Relaxed structures from a DFT study of Mn on Ga's site at the inversion domain boundary of the type IDB* on (10-10) in GaN (P63mc)

They can include metastable forms and reference structures, such as a clean host or a free molecule. Learned potentials proposed many of the starting structures, and made any amorphous part.

A guest at one site (Ga143MnN144, charge -1, net moment 5 μB), relaxed in r2SCAN:
288
Lattice="9.551 0 0 0 10.3685 0 0 0 33.1744" pbc="T T T"
N 3.269 3.239 0.816
N 9.465 3.239 0.816
N 6.367 3.194 0.874
Ga 3.19 5.148 0.872
Ga 6.367 5.142 0.882
Ga 9.544 5.148 0.872
N 3.194 8.366 0.865
N 6.367 8.388 0.87
N 9.541 8.366 0.865
Ga 0.007 10.327 0.881
Ga 3.176 10.327 0.881
Ga 6.367 10.343 0.878
N 1.592 0.493 1.795
N 4.775 0.605 1.793
N 7.959 0.605 1.793
Mn 1.592 2.556 1.799
Ga 4.766 2.566 1.781
Ga 7.968 2.566 1.781
N 1.592 5.792 1.795
N 4.783 5.799 1.8
N 7.952 5.799 1.8
Ga 1.592 7.748 1.792
Ga 4.778 7.742 1.791
Ga 7.956 7.742 1.791
N 4.775 3.197 3.638
N 7.959 3.197 3.638
Ga 1.592 5.149 3.643
Ga 4.774 5.15 3.632
Ga 7.96 5.15 3.632
N 1.592 8.366 3.648
N 4.777 8.388 3.634
N 7.958 8.388 3.634
Ga 1.592 10.329 3.626
Ga 4.772 10.344 3.63
Ga 7.963 10.344 3.63
N 1.592 3.239 3.753
Ga 0.008 2.56 4.55
Ga 3.175 2.56 4.55
Ga 6.367 2.556 4.538
Ga 3.187 7.737 4.543
Ga 6.367 7.739 4.537
Ga 9.548 7.737 4.543
N -0.001 0.603 4.561
N 3.184 0.603 4.561
N 6.367 0.605 4.557
N 3.194 5.796 4.561
N 6.367 5.789 4.557
N 9.541 5.796 4.561
N 3.196 3.203 6.417
N 6.367 3.203 6.395
N 9.538 3.203 6.417
Ga 3.186 5.143 6.393
Ga 6.367 5.147 6.395
Ga 9.549 5.143 6.393
N 3.185 8.39 6.395
N 6.367 8.388 6.389
N 9.549 8.39 6.395
Ga -0.001 10.335 6.395
Ga 3.184 10.335 6.395
Ga 6.367 10.333 6.394
N 1.592 0.592 7.288
N 4.778 0.588 7.291
N 7.957 0.588 7.291
Ga 1.592 2.576 7.27
Ga 4.78 2.57 7.279
Ga 7.954 2.57 7.279
N 1.592 5.775 7.283
N 4.777 5.776 7.287
N 7.957 5.776 7.287
Ga 1.592 7.755 7.266
Ga 4.776 7.755 7.268
Ga 7.959 7.755 7.268
Ga 1.592 0.655 9.223
Ga 4.776 0.651 9.227
Ga 7.958 0.651 9.227
N 1.592 2.634 9.23
N 4.779 2.631 9.235
N 7.956 2.631 9.235
Ga 1.592 5.837 9.22
Ga 4.776 5.838 9.223
Ga 7.958 5.838 9.223
N 1.592 7.818 9.224
N 4.776 7.82 9.226
N 7.959 7.82 9.226
N 0.001 0.024 10.121
N 3.183 0.024 10.121
N 6.367 0.022 10.124
Ga -0.001 3.263 10.098
Ga 3.184 3.263 10.098
Ga 6.367 3.263 10.105
N 0 5.209 10.119
N 3.183 5.209 10.119
N 6.367 5.209 10.121
Ga 0 8.448 10.096
Ga 3.183 8.448 10.096
Ga 6.367 8.447 10.099
Ga 0 0.678 11.953
Ga 3.183 0.678 11.953
Ga 6.367 0.678 11.955
N 0 2.628 11.955
N 3.184 2.628 11.955
N 6.367 2.627 11.96
Ga 0 5.862 11.952
Ga 3.183 5.862 11.952
Ga 6.367 5.862 11.954
N 0 7.812 11.953
N 3.183 7.812 11.953
N 6.367 7.811 11.954
N 1.592 0.035 12.871
N 4.775 0.035 12.872
N 7.96 0.035 12.872
Ga 1.592 3.265 12.863
Ga 4.775 3.265 12.865
Ga 7.96 3.265 12.865
N 1.592 5.219 12.87
N 4.775 5.219 12.871
N 7.959 5.219 12.871
Ga 1.592 8.449 12.862
Ga 4.775 8.449 12.863
Ga 7.959 8.449 12.863
Ga 1.592 0.676 14.705
Ga 4.775 0.676 14.705
Ga 7.959 0.676 14.705
N 1.592 2.629 14.709
N 4.775 2.629 14.71
N 7.959 2.629 14.71
Ga 1.592 5.86 14.704
Ga 4.775 5.86 14.705
Ga 7.959 5.86 14.705
N 1.592 7.813 14.708
N 4.775 7.813 14.708
N 7.959 7.813 14.708
N 0 0.037 15.626
N 3.183 0.037 15.626
N 6.367 0.037 15.626
Ga 0 3.267 15.623
Ga 3.183 3.267 15.623
Ga 6.367 3.267 15.623
N 0 5.221 15.625
N 3.183 5.221 15.625
N 6.367 5.221 15.625
Ga 0 8.452 15.622
Ga 3.183 8.452 15.622
Ga 6.367 8.452 15.622
Ga 0 0.675 17.462
Ga 3.183 0.675 17.462
Ga 6.367 0.675 17.462
N 0 2.629 17.463
N 3.183 2.629 17.463
N 6.367 2.629 17.463
Ga 0 5.86 17.461
Ga 3.183 5.86 17.461
Ga 6.367 5.86 17.461
N 0 7.813 17.462
N 3.183 7.813 17.462
N 6.367 7.813 17.462
N 1.592 0.037 18.38
N 4.775 0.037 18.38
N 7.959 0.037 18.38
Ga 1.592 3.268 18.379
Ga 4.775 3.268 18.379
Ga 7.959 3.268 18.379
N 1.592 5.221 18.38
N 4.775 5.221 18.38
N 7.959 5.221 18.38
Ga 1.592 8.452 18.379
Ga 4.775 8.452 18.379
Ga 7.959 8.452 18.379
Ga 1.592 0.673 20.221
Ga 4.775 0.673 20.221
Ga 7.959 0.673 20.221
N 1.592 2.628 20.216
N 4.775 2.628 20.216
N 7.959 2.628 20.216
Ga 1.592 5.858 20.221
Ga 4.775 5.858 20.221
Ga 7.959 5.858 20.221
N 1.592 7.812 20.217
N 4.775 7.812 20.217
N 7.959 7.812 20.217
N 0 0.036 21.135
N 3.183 0.036 21.135
N 6.367 0.036 21.135
Ga 0 3.271 21.13
Ga 3.183 3.271 21.13
Ga 6.367 3.271 21.13
N 0 5.221 21.134
N 3.183 5.221 21.134
N 6.367 5.221 21.134
Ga 0 8.455 21.131
Ga 3.183 8.455 21.131
Ga 6.367 8.455 21.131
Ga 0 0.672 22.987
Ga 3.183 0.672 22.987
Ga 6.367 0.672 22.987
N 0 2.617 22.965
N 3.183 2.617 22.965
N 6.367 2.617 22.965
Ga 0 5.857 22.986
Ga 3.183 5.857 22.986
Ga 6.367 5.857 22.986
N 0 7.802 22.967
N 3.183 7.802 22.967
N 6.367 7.802 22.967
N 1.592 0.043 23.863
N 4.775 0.043 23.862
N 7.959 0.043 23.862
Ga 1.592 3.247 23.858
Ga 4.775 3.247 23.857
Ga 7.96 3.247 23.857
N 1.592 5.228 23.862
N 4.775 5.228 23.861
N 7.959 5.228 23.861
Ga 1.592 8.431 23.86
Ga 4.775 8.431 23.86
Ga 7.959 8.431 23.86
N 1.592 3.179 25.796
N 4.774 3.179 25.794
N 7.961 3.179 25.794
Ga 1.592 5.16 25.816
Ga 4.775 5.16 25.814
Ga 7.959 5.16 25.814
N 1.592 8.363 25.8
N 4.775 8.363 25.799
N 7.96 8.363 25.799
Ga 1.592 10.345 25.816
Ga 4.775 10.344 25.815
Ga 7.96 10.344 25.815
N 0 0.607 26.694
N 3.183 0.607 26.694
N 6.367 0.607 26.691
Ga 0 2.552 26.687
Ga 3.183 2.552 26.687
Ga 6.367 2.552 26.68
N 0 5.792 26.693
N 3.184 5.792 26.693
N 6.367 5.792 26.691
Ga 0 7.736 26.69
Ga 3.183 7.736 26.69
Ga 6.367 7.736 26.688
N 0 3.192 28.522
N 3.183 3.192 28.522
N 6.367 3.192 28.511
Ga -0.001 5.141 28.546
Ga 3.184 5.141 28.546
Ga 6.367 5.141 28.543
N 0 8.376 28.528
N 3.183 8.376 28.528
N 6.367 8.375 28.525
Ga 0 10.327 28.547
Ga 3.183 10.327 28.547
Ga 6.367 10.325 28.543
N 1.592 0.603 29.447
N 4.777 0.601 29.443
N 7.958 0.601 29.443
Ga 4.779 2.557 29.444
Ga 7.955 2.557 29.444
N 1.592 5.787 29.444
N 4.777 5.787 29.445
N 7.958 5.787 29.445
Ga 1.592 2.558 29.456
Ga 1.592 7.741 29.457
Ga 4.776 7.741 29.454
Ga 7.958 7.741 29.454
N 1.592 3.195 31.28
N 4.785 3.195 31.261
N 7.949 3.195 31.261
Ga 1.592 5.146 31.297
Ga 4.774 5.143 31.297
Ga 7.96 5.143 31.297
N 1.592 8.386 31.285
N 4.779 8.383 31.283
N 7.956 8.383 31.283
Ga 1.592 10.341 31.302
Ga 4.775 10.338 31.298
Ga 7.959 10.338 31.298
N 3.187 0.605 32.205
N 6.367 0.609 32.206
N 9.547 0.605 32.205
Ga 3.192 2.567 32.216
Ga 6.367 2.567 32.213
Ga 9.542 2.567 32.216
N 0 5.798 32.195
N 3.183 5.798 32.195
N 6.367 5.788 32.208
Ga 3.185 7.742 32.208
Ga 6.367 7.742 32.213
Ga 9.549 7.742 32.208

A guest at one site (Ga143MnN144, charge -1, net moment 5 μB), relaxed in r2SCAN:
288
Lattice="9.551 0 0 0 10.3685 0 0 0 33.1744" pbc="T T T"
N 0 3.192 0.862
N 3.183 3.192 0.862
N 6.367 3.192 0.85
Ga 0 5.145 0.877
Ga 3.184 5.145 0.877
Ga 6.367 5.145 0.874
N 0 8.377 0.867
N 3.184 8.377 0.867
N 6.367 8.376 0.864
Ga 0.001 10.331 0.88
Ga 3.183 10.331 0.88
Ga 6.367 10.329 0.877
N 1.592 0.602 1.788
N 4.776 0.599 1.785
N 7.958 0.599 1.785
Ga 1.592 2.556 1.796
Ga 4.78 2.553 1.784
Ga 7.955 2.553 1.784
N 1.592 5.786 1.782
N 4.777 5.786 1.782
N 7.958 5.786 1.782
Ga 1.592 7.739 1.797
Ga 4.777 7.738 1.794
Ga 7.958 7.738 1.794
N 1.592 3.194 3.619
N 4.786 3.193 3.6
N 7.949 3.193 3.6
Ga 1.592 5.146 3.636
Ga 4.775 5.142 3.634
Ga 7.96 5.142 3.634
N 1.592 8.385 3.623
N 4.779 8.382 3.622
N 7.955 8.382 3.622
Ga 1.592 10.34 3.645
Ga 4.774 10.337 3.641
Ga 7.96 10.337 3.641
N 3.185 0.601 4.55
N 6.367 0.605 4.548
N 9.549 0.601 4.55
Ga 3.193 2.558 4.548
Ga 6.367 2.56 4.546
Ga 9.542 2.558 4.548
N -0.001 5.795 4.531
N 3.185 5.795 4.531
N 6.367 5.784 4.547
Ga 3.185 7.737 4.54
Ga 6.367 7.734 4.545
Ga 9.55 7.737 4.54
N 3.276 3.239 6.321
N 9.459 3.239 6.321
N 6.367 3.198 6.386
Ga 3.193 5.142 6.388
Ga 6.367 5.136 6.403
Ga 9.542 5.142 6.388
N 3.195 8.378 6.372
N 6.367 8.392 6.379
N 9.54 8.378 6.372
Ga 0.01 10.333 6.415
Ga 3.174 10.333 6.415
Ga 6.367 10.338 6.403
N 1.592 0.475 7.321
N 4.778 0.588 7.285
N 7.957 0.588 7.285
Mn 1.592 2.614 7.285
Ga 4.77 2.576 7.265
Ga 7.965 2.576 7.265
N 1.592 5.787 7.263
N 4.782 5.786 7.281
N 7.953 5.786 7.281
Ga 1.592 7.777 7.268
Ga 4.778 7.756 7.268
Ga 7.957 7.756 7.268
Ga 1.592 0.67 9.225
Ga 4.771 0.66 9.226
Ga 7.964 0.66 9.226
N 4.775 2.638 9.228
N 7.96 2.638 9.228
Ga 1.592 5.824 9.208
Ga 4.774 5.839 9.222
Ga 7.96 5.839 9.222
N 1.592 7.808 9.223
N 4.776 7.822 9.222
N 7.959 7.822 9.222
N 1.592 2.609 9.346
N 3.19 0.021 10.129
N 6.367 0.029 10.121
N 9.545 0.021 10.129
Ga 0.003 3.256 10.121
Ga 3.181 3.256 10.121
Ga 6.367 3.263 10.097
N 3.186 5.208 10.119
N 6.367 5.211 10.119
N 9.549 5.208 10.119
Ga 0.003 8.451 10.094
Ga 3.181 8.451 10.094
Ga 6.367 8.454 10.095
Ga 0.001 5.861 11.949
Ga 3.183 5.861 11.949
Ga 3.185 0.681 11.953
Ga 6.367 0.679 11.953
Ga 9.549 0.681 11.953
N 3.198 2.628 11.989
N 6.367 2.63 11.96
N 9.537 2.628 11.988
Ga 6.367 5.863 11.951
N 0 7.811 11.954
N 3.184 7.811 11.954
N 6.367 7.813 11.952
N 1.592 0.035 12.876
N 4.778 0.035 12.878
N 7.957 0.035 12.878
Ga 1.592 3.261 12.866
Ga 4.782 3.267 12.876
Ga 7.953 3.267 12.876
N 1.592 5.218 12.873
N 4.777 5.223 12.875
N 7.958 5.223 12.875
Ga 1.592 8.45 12.859
Ga 4.775 8.451 12.86
Ga 7.96 8.451 12.86
Ga 1.592 0.677 14.704
Ga 4.777 0.677 14.706
Ga 7.958 0.677 14.706
N 1.592 2.63 14.72
N 4.78 2.63 14.725
N 7.955 2.63 14.725
Ga 1.592 5.86 14.701
Ga 4.776 5.862 14.704
Ga 7.959 5.862 14.704
N 1.592 7.814 14.711
N 4.776 7.815 14.711
N 7.959 7.815 14.711
N 0 0.038 15.631
N 3.184 0.038 15.631
N 6.367 0.037 15.634
Ga 0 3.268 15.625
Ga 3.184 3.268 15.625
Ga 6.367 3.27 15.633
N 0 5.222 15.63
N 3.184 5.222 15.63
N 6.367 5.224 15.632
Ga 0 8.453 15.62
Ga 3.184 8.453 15.62
Ga 6.367 8.453 15.621
Ga 0 0.677 17.462
Ga 3.184 0.677 17.462
Ga 6.367 0.677 17.463
N 0 2.631 17.471
N 3.184 2.631 17.471
N 6.367 2.63 17.476
Ga 0 5.862 17.46
Ga 3.184 5.862 17.46
Ga 6.367 5.862 17.462
N 0 7.815 17.467
N 3.184 7.815 17.467
N 6.367 7.815 17.468
N 1.592 0.039 18.386
N 4.775 0.039 18.387
N 7.96 0.039 18.387
Ga 1.592 3.27 18.38
Ga 4.775 3.27 18.382
Ga 7.96 3.27 18.382
N 1.592 5.223 18.385
N 4.775 5.224 18.386
N 7.96 5.224 18.386
Ga 1.592 8.454 18.378
Ga 4.775 8.454 18.378
Ga 7.96 8.454 18.378
Ga 1.592 0.676 20.221
Ga 4.775 0.676 20.221
Ga 7.96 0.676 20.221
N 1.592 2.63 20.224
N 4.775 2.63 20.225
N 7.96 2.63 20.225
Ga 1.592 5.86 20.22
Ga 4.775 5.86 20.221
Ga 7.959 5.86 20.221
N 1.592 7.815 20.222
N 4.776 7.815 20.222
N 7.959 7.815 20.222
N 0 0.039 21.141
N 3.184 0.039 21.141
N 6.367 0.039 21.141
Ga 0 3.273 21.131
Ga 3.183 3.273 21.131
Ga 6.367 3.273 21.131
N 0 5.223 21.141
N 3.184 5.223 21.141
N 6.367 5.223 21.141
Ga 0 8.457 21.13
Ga 3.184 8.457 21.13
Ga 6.367 8.457 21.13
Ga 0 0.675 22.986
Ga 3.184 0.675 22.986
Ga 6.367 0.675 22.986
N 0 2.62 22.973
N 3.184 2.62 22.973
N 6.367 2.62 22.973
Ga 0 5.86 22.986
Ga 3.184 5.86 22.986
Ga 6.367 5.86 22.986
N 0 7.804 22.972
N 3.184 7.804 22.972
N 6.367 7.804 22.972
N 1.592 0.047 23.868
N 4.776 0.047 23.868
N 7.959 0.047 23.868
Ga 1.592 3.25 23.859
Ga 4.776 3.25 23.859
Ga 7.959 3.25 23.859
N 1.592 5.231 23.867
N 4.776 5.231 23.867
N 7.959 5.231 23.867
Ga 1.592 8.434 23.859
Ga 4.776 8.434 23.859
Ga 7.959 8.434 23.859
N 1.592 3.181 25.803
N 4.776 3.181 25.803
N 7.959 3.181 25.803
Ga 1.592 5.162 25.814
Ga 4.776 5.162 25.814
Ga 7.959 5.162 25.814
N 1.592 8.365 25.803
N 4.776 8.365 25.803
N 7.959 8.365 25.803
Ga 1.592 10.346 25.815
Ga 4.776 10.346 25.815
Ga 7.959 10.346 25.815
N 0 0.608 26.699
N 3.184 0.608 26.699
N 6.367 0.608 26.699
Ga 0 2.553 26.686
Ga 3.184 2.553 26.686
Ga 6.367 2.553 26.686
N 0 5.792 26.698
N 3.184 5.792 26.698
N 6.367 5.792 26.698
Ga 0 7.737 26.687
Ga 3.184 7.737 26.687
Ga 6.367 7.737 26.687
N 0.001 3.19 28.528
N 3.183 3.19 28.528
N 6.367 3.189 28.529
Ga 0 5.14 28.543
Ga 3.184 5.14 28.543
Ga 6.367 5.139 28.543
N 0 8.374 28.53
N 3.183 8.374 28.53
N 6.367 8.374 28.53
Ga 0 10.324 28.543
Ga 3.184 10.324 28.543
Ga 6.367 10.324 28.544
N 1.592 0.598 29.449
N 4.775 0.598 29.448
N 7.96 0.598 29.448
Ga 4.775 2.553 29.45
Ga 7.96 2.553 29.45
N 1.592 5.783 29.448
N 4.775 5.783 29.447
N 7.959 5.783 29.447
Ga 1.592 2.553 29.451
Ga 1.592 7.737 29.453
Ga 4.775 7.737 29.452
Ga 7.96 7.737 29.452
N 1.592 3.191 31.283
N 4.774 3.19 31.28
N 7.961 3.19 31.28
Ga 1.592 5.144 31.295
Ga 4.775 5.143 31.294
Ga 7.96 5.143 31.294
N 1.592 8.375 31.286
N 4.775 8.375 31.285
N 7.96 8.375 31.285
Ga 1.592 10.328 31.296
Ga 4.775 10.328 31.295
Ga 7.96 10.328 31.295
N 0 0.599 32.204
N 3.184 0.599 32.204
N 6.367 0.598 32.202
Ga 0.001 2.553 32.21
Ga 3.183 2.553 32.21
Ga 6.367 2.552 32.203
N 0 5.784 32.203
N 3.184 5.784 32.203
N 6.367 5.784 32.2
Ga 0 7.737 32.213
Ga 3.184 7.737 32.213
Ga 6.367 7.736 32.211

A guest at one site (Ga143MnN144, charge -1, net moment 5 μB), relaxed in r2SCAN:
288
Lattice="9.551 0 0 0 10.3685 0 0 0 33.1744" pbc="T T T"
N 0 3.188 0.869
N 3.185 3.19 0.864
N 6.366 3.19 0.864
Ga 0 5.141 0.88
Ga 3.184 5.142 0.878
Ga 6.367 5.142 0.878
N 0 8.375 0.865
N 3.187 8.371 0.863
N 6.365 8.371 0.863
Ga 0 10.331 0.877
Ga 3.189 10.325 0.868
Ga 6.363 10.325 0.868
N 1.605 0.595 1.761
N 4.776 0.596 1.783
N 7.946 0.595 1.761
Ga 1.594 2.544 1.795
Ga 4.776 2.549 1.794
Ga 7.957 2.544 1.795
N 1.593 5.783 1.783
N 4.776 5.78 1.789
N 7.958 5.783 1.783
Ga 1.592 7.737 1.794
Ga 4.776 7.734 1.795
Ga 7.959 7.737 1.794
N 1.603 3.198 3.619
N 4.776 3.189 3.624
N 7.949 3.198 3.619
Ga 1.595 5.143 3.634
Ga 4.776 5.143 3.64
Ga 7.956 5.143 3.634
N 1.593 8.373 3.62
N 4.776 8.374 3.625
N 7.959 8.373 3.62
Ga 1.584 10.334 3.626
Ga 4.776 10.33 3.637
Ga 7.967 10.334 3.626
N 0 0.638 4.428
N 3.184 0.594 4.543
N 6.367 0.594 4.544
Ga 0 2.544 4.53
Ga 3.183 2.542 4.544
Ga 6.369 2.542 4.544
N 0 5.763 4.536
N 3.185 5.785 4.549
N 6.366 5.785 4.549
Ga 0 7.722 4.547
Ga 3.18 7.736 4.544
Ga 6.371 7.736 4.544
N 0 3.197 6.379
N 3.191 3.203 6.377
N 6.361 3.203 6.377
Ga 0 5.143 6.4
Ga 3.187 5.139 6.401
Ga 6.365 5.139 6.401
N 0 8.269 6.376
N 3.184 8.377 6.382
N 6.367 8.377 6.382
Mn 0 10.323 6.391
Ga 3.177 10.328 6.408
Ga 6.374 10.328 6.408
N 1.677 0.619 7.336
N 4.776 0.578 7.28
N 7.875 0.619 7.336
Ga 1.596 2.556 7.272
Ga 4.776 2.553 7.262
Ga 7.955 2.556 7.272
N 1.601 5.749 7.293
N 7.95 5.749 7.293
N 4.776 5.775 7.285
Ga 1.585 7.742 7.263
Ga 7.966 7.742 7.263
Ga 4.776 7.756 7.266
Ga 1.606 0.668 9.232
Ga 4.776 0.652 9.22
Ga 7.945 0.668 9.233
N 4.776 2.637 9.22
N 1.587 2.66 9.238
N 7.964 2.66 9.238
Ga 1.594 5.837 9.227
Ga 4.776 5.846 9.225
Ga 7.957 5.837 9.227
N 1.595 7.819 9.222
N 4.776 7.826 9.221
N 7.957 7.819 9.222
N 0 0.037 10.125
N 3.193 0.029 10.142
N 6.358 0.029 10.142
Ga 0 3.278 10.106
Ga 3.185 3.269 10.096
Ga 6.366 3.269 10.096
N 0 5.224 10.128
N 3.189 5.216 10.126
N 6.363 5.216 10.126
Ga 0 8.462 10.084
Ga 3.182 8.456 10.095
Ga 6.369 8.456 10.095
Ga 0 0.685 11.952
Ga 3.188 0.684 11.961
Ga 6.363 0.684 11.961
N 0 2.635 11.964
N 3.186 2.635 11.959
N 6.365 2.635 11.959
Ga 0 5.875 11.954
Ga 3.185 5.869 11.955
Ga 6.366 5.869 11.955
N 0 7.824 11.951
N 3.184 7.818 11.956
N 6.367 7.818 11.956
N 1.592 0.043 12.879
N 4.776 0.041 12.888
N 7.959 0.043 12.879
Ga 1.593 3.272 12.863
Ga 4.776 3.272 12.865
Ga 7.959 3.272 12.863
N 1.592 5.227 12.875
N 4.776 5.227 12.878
N 7.959 5.227 12.875
Ga 1.591 8.458 12.86
Ga 4.776 8.457 12.863
Ga 7.96 8.458 12.86
Ga 1.592 0.683 14.706
Ga 4.776 0.683 14.712
Ga 7.959 0.683 14.706
N 1.593 2.636 14.714
N 4.776 2.636 14.716
N 7.958 2.636 14.714
Ga 1.592 5.867 14.704
Ga 4.776 5.867 14.706
Ga 7.959 5.867 14.704
N 1.592 7.82 14.711
N 4.776 7.819 14.713
N 7.959 7.82 14.711
N 0 0.043 15.632
N 3.182 0.043 15.634
N 6.369 0.043 15.634
Ga 0 3.274 15.622
Ga 3.184 3.274 15.624
Ga 6.368 3.274 15.624
N 0 5.228 15.63
N 3.183 5.228 15.631
N 6.368 5.228 15.631
Ga 0 8.458 15.621
Ga 3.183 8.458 15.621
Ga 6.368 8.458 15.621
Ga 0 0.681 17.463
Ga 3.183 0.681 17.464
Ga 6.368 0.681 17.464
N 0 2.635 17.468
N 3.184 2.635 17.469
N 6.367 2.635 17.469
Ga 0 5.866 17.461
Ga 3.184 5.866 17.462
Ga 6.368 5.866 17.462
N 0 7.819 17.466
N 3.183 7.819 17.467
N 6.368 7.819 17.467
N 1.591 0.042 18.387
N 4.776 0.042 18.386
N 7.96 0.042 18.387
Ga 1.592 3.274 18.379
Ga 4.776 3.274 18.38
Ga 7.959 3.274 18.379
N 1.592 5.227 18.385
N 4.776 5.227 18.385
N 7.959 5.227 18.385
Ga 1.592 8.458 18.379
Ga 4.776 8.458 18.379
Ga 7.959 8.458 18.379
Ga 1.592 0.678 20.222
Ga 4.776 0.678 20.222
Ga 7.959 0.678 20.222
N 1.592 2.633 20.222
N 4.776 2.633 20.222
N 7.959 2.633 20.222
Ga 1.592 5.862 20.221
Ga 4.776 5.862 20.221
Ga 7.959 5.862 20.221
N 1.592 7.817 20.221
N 4.776 7.817 20.221
N 7.959 7.817 20.221
N 0 0.041 21.14
N 3.184 0.041 21.14
N 6.367 0.041 21.14
Ga 0 3.275 21.131
Ga 3.184 3.275 21.131
Ga 6.367 3.275 21.131
N 0 5.225 21.14
N 3.184 5.225 21.14
N 6.367 5.225 21.14
Ga 0 8.459 21.13
Ga 3.184 8.459 21.13
Ga 6.367 8.459 21.13
Ga 0 0.676 22.987
Ga 3.184 0.676 22.987
Ga 6.367 0.676 22.987
N 0 2.621 22.971
N 3.184 2.621 22.972
N 6.367 2.621 22.972
Ga 0 5.86 22.987
Ga 3.184 5.86 22.987
Ga 6.367 5.86 22.987
N 0 7.805 22.971
N 3.184 7.805 22.971
N 6.367 7.805 22.971
N 1.592 0.047 23.866
N 4.776 0.047 23.866
N 7.959 0.047 23.866
Ga 1.592 3.25 23.859
Ga 4.776 3.25 23.859
Ga 7.959 3.25 23.859
N 1.592 5.231 23.867
N 4.776 5.231 23.867
N 7.959 5.231 23.867
Ga 1.592 8.434 23.858
Ga 4.776 8.434 23.858
Ga 7.959 8.434 23.858
N 1.592 3.18 25.803
N 4.776 3.18 25.803
N 7.959 3.18 25.803
Ga 1.592 5.161 25.815
Ga 4.776 5.161 25.815
Ga 7.959 5.161 25.815
N 1.592 8.364 25.802
N 4.776 8.364 25.802
N 7.959 8.364 25.802
Ga 1.592 10.346 25.814
Ga 4.776 10.346 25.814
Ga 7.96 10.346 25.814
N 0 0.607 26.697
N 3.183 0.607 26.696
N 6.368 0.607 26.696
Ga 0 2.552 26.688
Ga 3.183 2.552 26.687
Ga 6.368 2.552 26.687
N 0 5.791 26.699
N 3.184 5.791 26.698
N 6.367 5.791 26.698
Ga 0 7.736 26.687
Ga 3.183 7.736 26.687
Ga 6.368 7.736 26.687
N 0 3.188 28.53
N 3.183 3.188 28.529
N 6.368 3.188 28.529
Ga 0 5.138 28.545
Ga 3.183 5.138 28.544
Ga 6.368 5.138 28.544
N 0 8.372 28.529
N 3.183 8.372 28.529
N 6.368 8.372 28.529
Ga 0 10.322 28.543
Ga 3.183 10.322 28.541
Ga 6.368 10.322 28.541
N 1.592 0.596 29.446
N 4.776 0.597 29.441
N 7.959 0.596 29.446
N 1.592 5.781 29.449
N 4.776 5.78 29.447
N 7.959 5.781 29.449
Ga 1.592 2.551 29.453
Ga 4.776 2.551 29.451
Ga 7.959 2.551 29.453
Ga 1.592 7.735 29.453
Ga 4.776 7.735 29.451
Ga 7.959 7.735 29.453
N 1.592 3.188 31.285
N 4.776 3.188 31.283
N 7.959 3.188 31.285
Ga 1.592 5.141 31.296
Ga 4.776 5.14 31.294
Ga 7.959 5.141 31.296
N 1.592 8.372 31.285
N 4.776 8.371 31.282
N 7.959 8.372 31.285
Ga 1.592 10.326 31.294
Ga 4.776 10.324 31.286
Ga 7.959 10.326 31.294
N 0 0.596 32.198
N 3.188 0.596 32.193
N 6.364 0.596 32.193
Ga 0 2.549 32.214
Ga 3.185 2.549 32.211
Ga 6.367 2.549 32.211
N 0 5.78 32.205
N 3.184 5.78 32.203
N 6.367 5.78 32.203
Ga 0 7.735 32.213
Ga 3.185 7.733 32.211
Ga 6.367 7.733 32.211
